Relaxed surfaces of CoAs4Ge2 (P-3m1)

Miller indices refer to the conventional cell with roughly a = 3.6 Å, c = 12.8 Å. A slab's termination, or an adsorbate's site, needn't be the most stable one. Unless it was free, the lattice is the bulk crystal's, which may come from another functional.

A (0001) slab (4 As, 1 Co and 2 Ge atoms), relaxed in RPBE:
7
Lattice="3.7013 0 0 -1.8506 3.2054 0 0 0 23.5087" pbc="T T F"
As 0 2.137 6.944
Ge 1.851 1.068 8.142
As 1.851 1.068 10.633
Co 0 0 11.754
As 0 2.137 12.875
Ge 0 2.137 15.367
As 1.851 1.068 16.564

A (0001) slab with CO added as an adsorbate (12 As, 1 C, 3 Co, 6 Ge and 1 O atoms), relaxed in RPBE with the first 15 atoms held:
23
Lattice="0 6.4108 0 -5.5519 3.2054 0 0 0 23.5087" pbc="T T F"
As -3.701 2.137 5.694
As 0 2.137 5.694
As -1.851 5.342 5.694
Ge -1.851 1.068 6.892
Ge -3.701 4.274 6.892
Ge 0 4.274 6.892
As -1.851 1.068 9.383
As -3.701 4.274 9.383
As 0 4.274 9.383
Co 0 0 10.504
Co -1.851 3.205 10.504
Co -3.701 6.411 10.504
As -3.701 2.137 11.625
As 0 2.137 11.625
As -1.851 5.342 11.625
Ge -0.001 2.137 14.117
Ge -1.851 5.342 14.117
Ge -3.701 8.546 14.117
As -1.851 1.068 15.319
As -3.702 4.273 15.316
As -0.001 4.274 15.318
O -2.921 5.632 19.723
C -3.465 4.674 20.018

A (0001) slab with CO2H added as an adsorbate (12 As, 1 C, 3 Co, 6 Ge, 1 H and 2 O atoms), relaxed in RPBE with the first 15 atoms held:
25
Lattice="0 6.4108 0 -5.5519 3.2054 0 0 0 23.5087" pbc="T T F"
As -3.701 2.137 5.694
As 0 2.137 5.694
As -1.851 5.342 5.694
Ge -1.851 1.068 6.892
Ge -3.701 4.274 6.892
Ge 0 4.274 6.892
As -1.851 1.068 9.383
As -3.701 4.274 9.383
As 0 4.274 9.383
Co 0 0 10.504
Co -1.851 3.205 10.504
Co -3.701 6.411 10.504
As -3.701 2.137 11.625
As 0 2.137 11.625
As -1.851 5.342 11.625
Ge -0.154 2.212 14.144
Ge -3.709 8.372 14.141
Ge -1.707 5.422 14.162
As -3.707 4.267 15.048
As -1.863 1.076 15.497
As -5.547 7.462 15.494
C -3.831 4.187 17.104
O -4.741 3.673 17.714
O -2.754 4.787 17.673
H -2.864 4.712 18.647
